Relaxed crystal structures

BaMg2Cu2 (C2/m), relaxed in r2SCAN:
{"group": "C2/m", "cell": {"a": 11.23, "b": 4.304, "c": 5.263, "beta": 104.12}, "sites": [["Ba", "2a", 0, 0, 0], ["Mg", "4i", 0.3339, 0, 0.4166], ["Cu", "4i", 0.2624, 0, 0.885]]}

LaMg2Cu2 (C2/m), relaxed in r2SCAN:
{"group": "C2/m", "cell": {"a": 10.212, "b": 4.167, "c": 5.239, "beta": 102.59}, "sites": [["La", "2a", 0, 0, 0], ["Mg", "4i", 0.3453, 0, 0.4211], ["Cu", "4i", 0.2746, 0, 0.8865]]}

CaCu2Sn2 (C2/m), relaxed in r2SCAN:
{"group": "C2/m", "cell": {"a": 10.97, "b": 4.2, "c": 4.806, "beta": 107.44}, "sites": [["Ca", "2a", 0, 0, 0], ["Cu", "4i", 0.2613, 0, 0.8656], ["Sn", "4i", 0.3571, 0, 0.4301]]}

CaMg2Cu2 (C2/m), relaxed in r2SCAN:
{"group": "C2/m", "cell": {"a": 10.454, "b": 4.028, "c": 5.212, "beta": 104.31}, "sites": [["Ca", "2a", 0, 0, 0], ["Mg", "4i", 0.3452, 0, 0.4232], ["Cu", "4i", 0.2729, 0, 0.8904]]}

SrCu2Cd2 (C2/m), relaxed in r2SCAN:
{"group": "C2/m", "cell": {"a": 10.598, "b": 4.226, "c": 5.075, "beta": 105.39}, "sites": [["Sr", "2a", 0, 0, 0], ["Cd", "4i", 0.3502, 0, 0.4271], ["Cu", "4i", 0.2664, 0, 0.8812]]}

SrCu2In2 (C2/m), relaxed in r2SCAN:
{"group": "C2/m", "cell": {"a": 10.794, "b": 4.326, "c": 5.025, "beta": 105.77}, "sites": [["Sr", "2a", 0, 0, 0], ["In", "4i", 0.3452, 0, 0.4223], ["Cu", "4i", 0.265, 0, 0.8771]]}

SrCu2CdSn (Cm), no spin, relaxed in r2SCAN:
{"group": "Cm", "cell": {"a": 11.009, "b": 4.403, "c": 4.811, "beta": 107.04}, "sites": [["Sr", "2a", 0, 0, 0], ["Sn", "2a", 0.3541, 0, 0.4291], ["Cd", "2a", 0.6439, 0, 0.5943], ["Cu", "2a", 0.2627, 0, 0.8713], ["Cu", "2a", 0.7493, 0, 0.1596]]}
